Relaxed structures from a DFT study of Hf(NEtMe)4 adsorbed on amorphous InGaZnO4 with 6.9 OH per nm²

They can include metastable forms and reference structures, such as a clean host or a free molecule. Learned potentials proposed many of the starting structures, and made any amorphous part.

A slab (C12Ga24H60HfIn24N4O110Zn24), relaxed in r2SCAN+rVV10 with the first 98 atoms held:
259
Lattice="15.4868 0 0 -0.1021 15.0352 0 0 0 36" pbc="T T F"
H 13.029 4.179 5.038
H 4.184 5.554 5
H 5.234 11.696 5.038
H 11.877 13.072 5
O 13.683 4.069 5.732
H 7.177 4.803 5.737
O 5.889 11.587 5.732
H 14.87 12.321 5.737
O 4.207 5.426 5.95
O 11.899 12.943 5.95
O 13.053 0.759 6.05
O 5.259 8.277 6.05
H 0.749 6.621 6.134
H 8.441 14.139 6.134
O 7.815 4.482 6.381
O 0.02 12 6.381
H 9.416 5.014 6.561
H 1.622 12.531 6.561
Zn 7.619 2.545 6.902
Zn 15.311 10.063 6.902
O 5.814 2.281 7.016
Zn 14.177 5.475 7.03
O 0.263 6.619 6.963
O 13.507 9.799 7.016
Zn 6.383 12.993 7.03
O 7.955 14.137 6.963
In 13.474 2.422 7.124
Zn 4.81 3.884 7.088
Ga 4.793 6.894 7.071
In 5.679 9.94 7.124
Zn 12.502 11.401 7.088
Ga 12.486 14.412 7.071
O 10.194 4.968 7.162
O 2.399 12.485 7.162
O 9.234 1.816 7.442
O 1.44 9.334 7.442
O 5.685 5.521 8.051
O 12.799 6.346 8.114
O 13.377 13.039 8.051
O 5.005 13.863 8.114
O 3.44 1.095 8.243
Ga 9.948 3.357 8.173
Zn 7.566 5.383 8.236
O 11.132 8.613 8.243
Ga 2.154 10.875 8.173
Zn 15.258 12.901 8.236
O 14.334 3.949 8.269
O 6.54 11.467 8.269
O 11.721 3.012 8.376
O 3.424 4.023 8.447
H 2.582 4.517 8.396
In 10.544 6.698 8.402
O 3.55 7.158 8.45
O 3.927 10.53 8.376
O 11.116 11.54 8.447
H 10.275 12.035 8.396
In 2.75 14.216 8.402
O 11.243 14.675 8.45
In 5.529 0.868 8.578
In 1.426 7.387 8.645
In 13.221 8.385 8.578
In 9.118 14.905 8.645
O 13.867 1.059 8.787
O 6.073 8.577 8.787
O 8.496 6.919 8.881
O 0.701 14.437 8.881
O 8.463 3.826 9.243
O 0.668 11.343 9.243
O 7.379 0.467 9.582
In 12.734 4.636 9.6
O 1.461 5.46 9.619
O 15.071 7.985 9.582
In 4.939 12.153 9.6
O 9.153 12.978 9.619
Ga 15.463 0.855 9.681
O 1.015 2.371 9.734
Zn 0.083 4.048 9.749
Ga 7.668 8.373 9.681
O 8.707 9.889 9.734
Zn 7.775 11.566 9.749
In 12.019 1.399 9.783
In 4.501 5.53 9.838
In 4.225 8.917 9.783
In 12.194 13.047 9.838
In 3.087 2.375 9.89
In 10.779 9.893 9.89
O 10.985 5.633 10.12
O 3.19 13.151 10.12
O 5.166 2.21 10.183
O 12.858 9.728 10.183
O 9.916 1.225 10.385
Zn 8.12 2.108 10.381
O 2.121 8.743 10.385
Zn 0.326 9.626 10.381
Zn 7.973 4.783 10.968
O 14.294 5.046 10.964
Zn 0.179 12.3 10.968
O 6.499 12.564 10.964
O 6.311 5.731 10.885
O 14.004 13.266 10.874
O 12.464 3.001 10.978
O 4.69 10.521 10.974
O 2.752 0.64 11.139
O 10.402 8.12 11.077
O 3.536 4.283 11.212
O 11.223 11.8 11.191
Zn 14.947 6.872 11.302
Zn 7.145 14.385 11.281
Ga 1.911 5.084 11.434
O 4.292 7.418 11.44
Ga 9.605 12.593 11.428
O 15.101 0.833 11.531
O 7.291 8.378 11.518
O 11.965 14.94 11.49
O 7.463 2.977 11.906
Ga 10.59 6.372 11.864
O 15.17 10.493 11.907
Ga 2.82 13.89 11.876
Ga 10.33 0.492 12.05
Ga 6.086 7.104 12.09
Ga 2.569 8.011 12.091
Ga 13.773 14.608 12.112
O 0.908 3.723 12.194
O 1.342 6.65 12.218
In 13.135 9.832 12.249
O 8.611 11.221 12.184
O 9.022 14.158 12.196
In 5.435 2.302 12.285
O 9.218 5.147 12.329
O 1.417 12.697 12.316
In 9.143 9.133 12.412
In 1.45 1.629 12.462
In 13.232 3.883 12.615
In 5.467 11.402 12.607
O 6.31 0.366 12.681
O 13.948 7.88 12.675
O 12.024 5.623 12.877
O 4.276 13.174 12.902
Zn 8.927 3.347 13.172
O 2.426 9.474 13.183
Zn 1.156 10.9 13.15
O 10.1 1.803 13.291
O 11.232 9.775 13.42
O 3.514 2.249 13.543
O 9.791 7.381 13.466
O 1.982 14.868 13.473
O 13.146 11.512 13.583
Ga 13.31 6.591 13.776
O 6.682 6.95 13.831
Ga 5.639 14.073 13.794
O 5.533 3.801 13.853
O 14.251 14.462 13.888
O 12.958 2.341 14.039
Ga 0.551 4.113 13.994
O 14.434 5.048 14.037
Ga 8.338 11.651 13.984
O 6.703 12.513 14.001
O 5.27 9.896 14.072
H 13.968 11.663 14.085
Zn 8.543 6.101 14.212
Zn 0.658 13.668 14.208
H 6.391 3.932 14.31
O 0.61 2.292 14.409
O 3.712 7.394 14.428
O 8.408 9.823 14.445
O 9.974 12.389 14.428
H 8.487 0.209 14.509
O 2.159 4.724 14.586
Ga 3.635 9.234 14.565
Ga 11.542 11.274 14.601
Zn 14.484 1.348 14.699
Ga 11.326 1.783 14.692
Zn 6.781 8.872 14.734
O 0.338 11.798 14.708
Ga 3.856 3.708 14.763
O 8.143 4.242 14.751
In 2.924 0.759 15.096
In 10.487 8.474 15.095
O 11.331 15.023 15.122
Zn 5.444 6.452 15.222
O 12.475 7.33 15.303
O 8.338 14.725 15.322
O 4.781 14.807 15.298
Zn 13.046 14.043 15.439
H 8.64 3.945 15.528
Ga 2.725 6.234 15.498
H 0.712 11.538 15.556
Ga 9.952 13.883 15.578
H 5.489 0.287 15.846
H 14.028 10.113 15.769
O 10.586 2.9 15.925
O 4.247 5.184 15.938
H 12.366 6.649 15.977
O 9.26 7.016 16.019
O 12.308 12.405 15.975
O 1.399 14.563 16.046
O 2.853 9.806 16.108
O 11.056 10.175 16.11
O 3.669 2.402 16.194
H 11.195 3.601 16.172
O 6.338 7.844 16.341
O 14.176 0.421 16.4
H 0.677 14.985 16.535
O 1.55 7.031 16.587
H 8.564 7.315 16.618
H 14.852 8.757 16.565
H 3.366 10.474 16.57
H 1.809 7.959 16.681
C 14.378 9.73 16.726
H 8.457 11.693 16.703
H 3.351 2.751 17.031
H 5.824 8.249 17.043
H 13.658 0.881 17.066
H 15.121 10.42 17.126
H 12.573 9.023 17.244
H 7.742 13.239 17.211
C 8.523 12.503 17.436
H 14.389 12.534 17.385
N 9.878 13.1 17.38
H 9.049 9.684 17.488
N 13.248 9.655 17.671
Hf 11.615 11.457 17.706
H 9.537 0.091 17.898
H 14.441 7.186 18.123
C 9.962 14.259 18.322
H 8.328 12.058 18.412
C 14.276 12.894 18.413
H 14.338 13.992 18.352
H 11.019 14.53 18.395
C 9.251 9.527 18.548
H 12.744 7.113 18.655
H 9.401 8.448 18.696
H 0.907 12.698 18.74
C 13.732 7.526 18.882
N 12.953 12.513 18.896
C 13.665 9.043 18.953
N 10.398 10.311 18.971
H 8.339 9.8 19.105
H 14.64 9.456 19.215
C -0.022 12.41 19.24
H -0.026 11.325 19.356
H 12.964 9.359 19.725
H 8.301 13.999 19.702
C 9.391 13.988 19.708
H 14.049 7.109 19.84
H 9.708 13.017 20.093
H -0.011 12.853 20.237
C 12.714 13.068 20.213
H 12.913 14.153 20.228
C 10.532 10.288 20.423
H 9.727 14.758 20.403
H 11.68 12.928 20.524
H 11.314 8.259 20.571
H 11.448 10.817 20.698
H 9.698 10.843 20.894
H 9.605 8.392 20.982
H 13.347 12.617 20.99
C 10.569 8.895 21.054
H 10.822 8.974 22.113

A slab (C12Ga24H60HfIn24N4O110Zn24), relaxed in r2SCAN+rVV10 with the first 98 atoms held:
259
Lattice="15.4868 0 0 -0.1021 15.0352 0 0 0 36" pbc="T T F"
H 13.029 4.179 5.038
H 4.184 5.554 5
H 5.234 11.696 5.038
H 11.877 13.072 5
O 13.683 4.069 5.732
H 7.177 4.803 5.737
O 5.889 11.587 5.732
H 14.87 12.321 5.737
O 4.207 5.426 5.95
O 11.899 12.943 5.95
O 13.053 0.759 6.05
O 5.259 8.277 6.05
H 0.749 6.621 6.134
H 8.441 14.139 6.134
O 7.815 4.482 6.381
O 0.02 12 6.381
H 9.416 5.014 6.561
H 1.622 12.531 6.561
Zn 7.619 2.545 6.902
Zn 15.311 10.063 6.902
O 5.814 2.281 7.016
Zn 14.177 5.475 7.03
O 0.263 6.619 6.963
O 13.507 9.799 7.016
Zn 6.383 12.993 7.03
O 7.955 14.137 6.963
In 13.474 2.422 7.124
Zn 4.81 3.884 7.088
Ga 4.793 6.894 7.071
In 5.679 9.94 7.124
Zn 12.502 11.401 7.088
Ga 12.486 14.412 7.071
O 10.194 4.968 7.162
O 2.399 12.485 7.162
O 9.234 1.816 7.442
O 1.44 9.334 7.442
O 5.685 5.521 8.051
O 12.799 6.346 8.114
O 13.377 13.039 8.051
O 5.005 13.863 8.114
O 3.44 1.095 8.243
Ga 9.948 3.357 8.173
Zn 7.566 5.383 8.236
O 11.132 8.613 8.243
Ga 2.154 10.875 8.173
Zn 15.258 12.901 8.236
O 14.334 3.949 8.269
O 6.54 11.467 8.269
O 11.721 3.012 8.376
O 3.424 4.023 8.447
H 2.582 4.517 8.396
In 10.544 6.698 8.402
O 3.55 7.158 8.45
O 3.927 10.53 8.376
O 11.116 11.54 8.447
H 10.275 12.035 8.396
In 2.75 14.216 8.402
O 11.243 14.675 8.45
In 5.529 0.868 8.578
In 1.426 7.387 8.645
In 13.221 8.385 8.578
In 9.118 14.905 8.645
O 13.867 1.059 8.787
O 6.073 8.577 8.787
O 8.496 6.919 8.881
O 0.701 14.437 8.881
O 8.463 3.826 9.243
O 0.668 11.343 9.243
O 7.379 0.467 9.582
In 12.734 4.636 9.6
O 1.461 5.46 9.619
O 15.071 7.985 9.582
In 4.939 12.153 9.6
O 9.153 12.978 9.619
Ga 15.463 0.855 9.681
O 1.015 2.371 9.734
Zn 0.083 4.048 9.749
Ga 7.668 8.373 9.681
O 8.707 9.889 9.734
Zn 7.775 11.566 9.749
In 12.019 1.399 9.783
In 4.501 5.53 9.838
In 4.225 8.917 9.783
In 12.194 13.047 9.838
In 3.087 2.375 9.89
In 10.779 9.893 9.89
O 10.985 5.633 10.12
O 3.19 13.151 10.12
O 5.166 2.21 10.183
O 12.858 9.728 10.183
O 9.916 1.225 10.385
Zn 8.12 2.108 10.381
O 2.121 8.743 10.385
Zn 0.326 9.626 10.381
Zn 7.973 4.783 10.968
O 14.294 5.046 10.964
Zn 0.179 12.3 10.968
O 6.499 12.564 10.964
O 6.312 5.731 10.884
O 14.005 13.265 10.874
O 12.465 3.001 10.976
O 4.693 10.52 10.974
O 2.753 0.639 11.139
O 10.402 8.121 11.073
O 3.536 4.284 11.212
O 11.222 11.801 11.191
Zn 14.945 6.873 11.305
Zn 7.145 14.386 11.284
Ga 1.91 5.083 11.434
O 4.292 7.417 11.438
Ga 9.603 12.593 11.428
O 15.101 0.834 11.531
O 7.288 8.38 11.516
O 11.966 14.939 11.487
O 7.461 2.977 11.906
Ga 10.589 6.371 11.862
O 15.171 10.492 11.908
Ga 2.82 13.888 11.877
Ga 10.329 0.487 12.051
Ga 6.085 7.104 12.089
Ga 2.57 8.009 12.091
Ga 13.774 14.608 12.111
O 0.909 3.723 12.196
O 1.341 6.65 12.217
In 13.135 9.832 12.249
O 8.611 11.225 12.192
O 9.02 14.155 12.199
In 5.433 2.301 12.286
O 9.218 5.145 12.329
O 1.417 12.694 12.319
In 9.14 9.136 12.403
In 1.452 1.627 12.462
In 13.235 3.882 12.612
In 5.475 11.401 12.605
O 6.306 0.364 12.684
O 13.946 7.879 12.684
O 12.024 5.62 12.875
O 4.276 13.167 12.9
Zn 8.928 3.345 13.169
O 2.429 9.474 13.183
Zn 1.155 10.896 13.153
O 10.101 1.806 13.285
O 11.23 9.783 13.415
O 3.512 2.251 13.544
O 9.787 7.381 13.455
O 1.985 14.865 13.474
O 13.155 11.507 13.59
Ga 13.306 6.588 13.78
O 6.684 6.947 13.827
Ga 5.632 14.07 13.794
O 5.532 3.8 13.854
O 14.261 14.461 13.883
O 12.965 2.332 14.026
Ga 0.551 4.113 13.996
O 14.433 5.045 14.037
Ga 8.343 11.651 13.995
O 6.708 12.516 14.004
O 5.278 9.892 14.067
H 13.976 11.65 14.096
Zn 8.544 6.098 14.206
Zn 0.661 13.661 14.206
H 6.391 3.928 14.311
O 0.617 2.291 14.411
O 3.715 7.389 14.416
O 8.414 9.817 14.443
O 9.976 12.382 14.457
H 8.49 0.215 14.596
O 2.156 4.727 14.594
Ga 3.643 9.23 14.56
Ga 11.552 11.278 14.606
Zn 14.491 1.346 14.698
Ga 11.337 1.759 14.672
Zn 6.787 8.867 14.733
O 0.334 11.79 14.712
Ga 3.854 3.708 14.764
O 8.149 4.238 14.752
In 2.918 0.761 15.098
In 10.477 8.483 15.077
O 11.33 14.985 15.052
Zn 5.446 6.448 15.216
O 12.445 7.295 15.313
O 4.772 14.802 15.298
Zn 13.052 14.036 15.426
O 8.348 14.716 15.399
H 8.638 3.945 15.534
Ga 2.73 6.238 15.499
H 0.701 11.53 15.564
Ga 9.964 13.871 15.62
H 5.481 0.265 15.86
O 10.608 2.848 15.936
O 4.249 5.184 15.937
H 12.227 6.559 15.898
H 14.014 10.095 15.86
O 9.259 7.018 16.008
O 12.342 12.395 15.987
O 1.391 14.564 16.046
O 2.87 9.792 16.112
O 11.084 10.16 16.107
O 3.665 2.403 16.196
H 11.241 3.5 16.247
O 6.335 7.841 16.338
O 14.164 0.423 16.391
H 0.666 14.985 16.531
O 1.581 7.057 16.599
H 8.565 7.311 16.612
H 3.378 10.465 16.571
H 1.857 7.983 16.68
H 14.905 8.786 16.659
C 14.361 9.72 16.822
H 8.72 11.375 16.768
H 3.346 2.752 17.033
H 5.813 8.246 17.035
H 7.787 12.879 17.035
H 13.645 0.869 17.066
H 12.619 8.849 17.281
H 15.039 10.455 17.255
H 14.453 12.758 17.345
C 8.621 12.264 17.398
N 9.898 13.027 17.402
H 10.947 0.711 17.52
N 13.206 9.553 17.726
Hf 11.667 11.406 17.703
H 10.565 8.6 17.933
H 8.822 14.616 18.296
C 11.016 0.063 18.397
H 15.025 7.491 18.409
H 8.383 11.919 18.407
C 14.332 12.977 18.411
C 9.777 14.092 18.433
H 11.878 14.582 18.396
H 14.311 14.076 18.495
H 13.362 6.924 18.615
H 8.961 8.981 18.556
H 0.977 12.919 18.691
C 10.039 9.012 18.794
N 13.056 12.432 18.85
C 14.125 7.6 19.015
C 13.601 9.028 19.052
N 10.485 10.36 19.099
H 0.181 11.402 19.129
C 0.087 12.49 19.158
H 10.967 0.706 19.278
H 9.729 13.618 19.421
H 14.346 9.713 19.461
H 10.202 8.312 19.626
H 12.72 9.098 19.694
H 14.361 7.264 20.026
H 0.08 12.797 20.204
H 8.761 10.586 20.284
C 9.841 10.811 20.322
C 12.822 12.727 20.251
H 9.908 11.9 20.394
H 11.795 12.496 20.535
H 12.986 13.797 20.464
H 13.477 12.16 20.929
H 10.326 9.121 21.615
C 10.42 10.208 21.603
H 11.478 10.457 21.698
H 9.895 10.593 22.48

A slab (C12Ga24H60HfIn24N4O110Zn24), relaxed in r2SCAN+rVV10 with the first 98 atoms held:
259
Lattice="15.4868 0 0 -0.1021 15.0352 0 0 0 36" pbc="T T F"
H 13.029 4.179 5.038
H 4.184 5.554 5
H 5.234 11.696 5.038
H 11.877 13.072 5
O 13.683 4.069 5.732
H 7.177 4.803 5.737
O 5.889 11.587 5.732
H 14.87 12.321 5.737
O 4.207 5.426 5.95
O 11.899 12.943 5.95
O 13.053 0.759 6.05
O 5.259 8.277 6.05
H 0.749 6.621 6.134
H 8.441 14.139 6.134
O 7.815 4.482 6.381
O 0.02 12 6.381
H 9.416 5.014 6.561
H 1.622 12.531 6.561
Zn 7.619 2.545 6.902
Zn 15.311 10.063 6.902
O 5.814 2.281 7.016
Zn 14.177 5.475 7.03
O 0.263 6.619 6.963
O 13.507 9.799 7.016
Zn 6.383 12.993 7.03
O 7.955 14.137 6.963
In 13.474 2.422 7.124
Zn 4.81 3.884 7.088
Ga 4.793 6.894 7.071
In 5.679 9.94 7.124
Zn 12.502 11.401 7.088
Ga 12.486 14.412 7.071
O 10.194 4.968 7.162
O 2.399 12.485 7.162
O 9.234 1.816 7.442
O 1.44 9.334 7.442
O 5.685 5.521 8.051
O 12.799 6.346 8.114
O 13.377 13.039 8.051
O 5.005 13.863 8.114
O 3.44 1.095 8.243
Ga 9.948 3.357 8.173
Zn 7.566 5.383 8.236
O 11.132 8.613 8.243
Ga 2.154 10.875 8.173
Zn 15.258 12.901 8.236
O 14.334 3.949 8.269
O 6.54 11.467 8.269
O 11.721 3.012 8.376
O 3.424 4.023 8.447
H 2.582 4.517 8.396
In 10.544 6.698 8.402
O 3.55 7.158 8.45
O 3.927 10.53 8.376
O 11.116 11.54 8.447
H 10.275 12.035 8.396
In 2.75 14.216 8.402
O 11.243 14.675 8.45
In 5.529 0.868 8.578
In 1.426 7.387 8.645
In 13.221 8.385 8.578
In 9.118 14.905 8.645
O 13.867 1.059 8.787
O 6.073 8.577 8.787
O 8.496 6.919 8.881
O 0.701 14.437 8.881
O 8.463 3.826 9.243
O 0.668 11.343 9.243
O 7.379 0.467 9.582
In 12.734 4.636 9.6
O 1.461 5.46 9.619
O 15.071 7.985 9.582
In 4.939 12.153 9.6
O 9.153 12.978 9.619
Ga 15.463 0.855 9.681
O 1.015 2.371 9.734
Zn 0.083 4.048 9.749
Ga 7.668 8.373 9.681
O 8.707 9.889 9.734
Zn 7.775 11.566 9.749
In 12.019 1.399 9.783
In 4.501 5.53 9.838
In 4.225 8.917 9.783
In 12.194 13.047 9.838
In 3.087 2.375 9.89
In 10.779 9.893 9.89
O 10.985 5.633 10.12
O 3.19 13.151 10.12
O 5.166 2.21 10.183
O 12.858 9.728 10.183
O 9.916 1.225 10.385
Zn 8.12 2.108 10.381
O 2.121 8.743 10.385
Zn 0.326 9.626 10.381
Zn 7.973 4.783 10.968
O 14.294 5.046 10.964
Zn 0.179 12.3 10.968
O 6.499 12.564 10.964
O 6.316 5.731 10.873
O 14 13.257 10.88
O 12.467 3.002 10.972
O 4.712 10.515 10.972
O 2.739 0.629 11.117
O 10.435 8.149 11.117
O 3.539 4.282 11.212
O 11.226 11.803 11.208
Zn 14.958 6.87 11.288
Zn 7.148 14.386 11.292
Ga 1.913 5.078 11.435
O 4.296 7.415 11.427
Ga 9.599 12.593 11.435
O 15.1 0.847 11.523
O 7.307 8.372 11.522
O 11.971 14.941 11.483
O 7.457 2.974 11.906
Ga 10.599 6.365 11.862
O 15.151 10.5 11.898
Ga 2.804 13.886 11.863
Ga 10.337 0.496 12.064
Ga 6.087 7.103 12.075
Ga 2.575 8.002 12.091
Ga 13.782 14.621 12.095
O 0.905 3.706 12.171
O 1.343 6.647 12.208
O 8.622 11.24 12.235
O 9.037 14.154 12.236
In 5.433 2.308 12.284
O 9.221 5.141 12.317
In 13.123 9.821 12.275
O 1.407 12.69 12.326
In 9.152 9.143 12.45
In 1.457 1.619 12.455
In 13.253 3.881 12.601
In 5.491 11.405 12.601
O 6.295 0.358 12.68
O 13.959 7.875 12.654
O 12.033 5.621 12.882
O 4.249 13.141 12.874
Zn 1.133 10.884 13.147
O 10.15 1.865 13.24
Zn 8.927 3.349 13.165
O 2.422 9.479 13.165
O 3.538 2.241 13.519
O 9.792 7.34 13.451
O 11.199 9.779 13.535
O 2.005 14.868 13.46
O 5.511 3.863 13.817
Ga 13.347 6.568 13.756
O 6.668 6.939 13.819
O 13.228 11.321 13.804
Ga 5.549 14.081 13.774
O 14.329 14.464 13.847
O 13.022 2.365 14.043
Ga 0.561 4.102 13.973
O 14.464 5.045 14.009
Ga 8.308 11.63 14.047
O 6.704 12.569 14
O 5.263 9.922 14.081
Zn 8.512 6.09 14.185
Zn 0.712 13.631 14.207
H 6.363 3.961 14.292
H 14.085 11.48 14.252
O 0.643 2.29 14.411
O 3.717 7.402 14.371
O 8.368 9.783 14.437
O 2.176 4.757 14.487
Ga 3.626 9.243 14.547
Ga 11.363 1.827 14.646
Zn 14.517 1.347 14.723
Ga 3.827 3.729 14.718
O 8.131 4.243 14.744
Zn 6.747 8.842 14.714
O 0.34 11.762 14.731
O 9.891 12.232 14.711
Ga 11.581 11.237 14.761
H 8.227 14.658 14.789
O 11.513 0.036 14.969
In 2.938 0.757 15.093
In 10.554 8.323 15.085
Zn 5.429 6.432 15.202
O 12.506 7.281 15.273
Zn 13.135 14.026 15.321
O 4.767 14.824 15.284
Ga 2.711 6.255 15.439
H 8.656 3.967 15.509
H 0.722 11.483 15.571
O 8.577 14.502 15.674
H 7.646 1.661 15.789
H 13.088 7.8 15.84
Ga 10.396 13.73 15.776
O 10.602 2.952 15.867
O 4.214 5.195 15.924
O 12.028 12.647 15.941
H 5.514 0.068 16.002
H 6.034 2.343 16.047
O 9.184 7.033 16.017
O 1.456 14.509 16.032
H 11.177 3.699 16.062
O 2.817 9.768 16.088
O 3.509 2.476 16.162
O 11.418 9.894 16.187
O 6.305 7.829 16.335
H 5.203 11.589 16.347
O 14.295 0.32 16.388
C 6.906 1.91 16.549
O 1.49 7.025 16.486
H 8.455 7.392 16.541
H 0.711 14.902 16.51
H 1.73 7.957 16.6
H 3.367 10.331 16.639
H 7.385 10.555 16.62
H 3.117 2.841 16.959
H 5.768 8.232 17.022
H 11.161 10.236 17.048
H 13.822 0.732 17.116
H 4.866 13.136 17.099
H 7.335 2.696 17.183
N 6.554 0.708 17.305
C 5.358 12.176 17.27
H 9.766 1.096 17.417
N 6.78 12.409 17.446
C 7.574 11.2 17.492
H 8.646 11.438 17.471
H 11.434 0.72 17.727
H 4.476 0.763 17.732
N 10.019 14.05 17.709
Hf 7.756 14.155 17.671
C 10.414 0.434 18.003
H 12.727 13.397 18.076
C 5.436 0.902 18.251
H 5.202 3.067 18.253
H 3.604 11.438 18.316
H 10.571 12.134 18.317
H 7.401 10.594 18.393
C 4.687 11.487 18.458
H 5.053 10.469 18.613
C 10.664 13.157 18.696
H 5.493 0.103 18.999
C 5.389 2.253 18.955
C 12.131 13.438 18.987
H 10.275 0.647 19.065
H 4.866 12.052 19.376
H 6.318 2.469 19.483
H 12.269 14.407 19.47
H 10.091 13.209 19.629
H 4.581 2.248 19.69
H 12.512 12.679 19.672
N 7.711 14.255 19.743
H 8.201 1.264 19.779
H 7.153 12.258 20.049
C 7.993 0.455 20.489
C 7.407 13.146 20.627
H 7.046 0.727 20.987
H 10.049 0.116 21.142
H 8.243 12.879 21.289
H 6.548 13.377 21.28
C 9.09 0.438 21.555
H 9.219 1.437 21.976
H 8.739 14.8 22.376
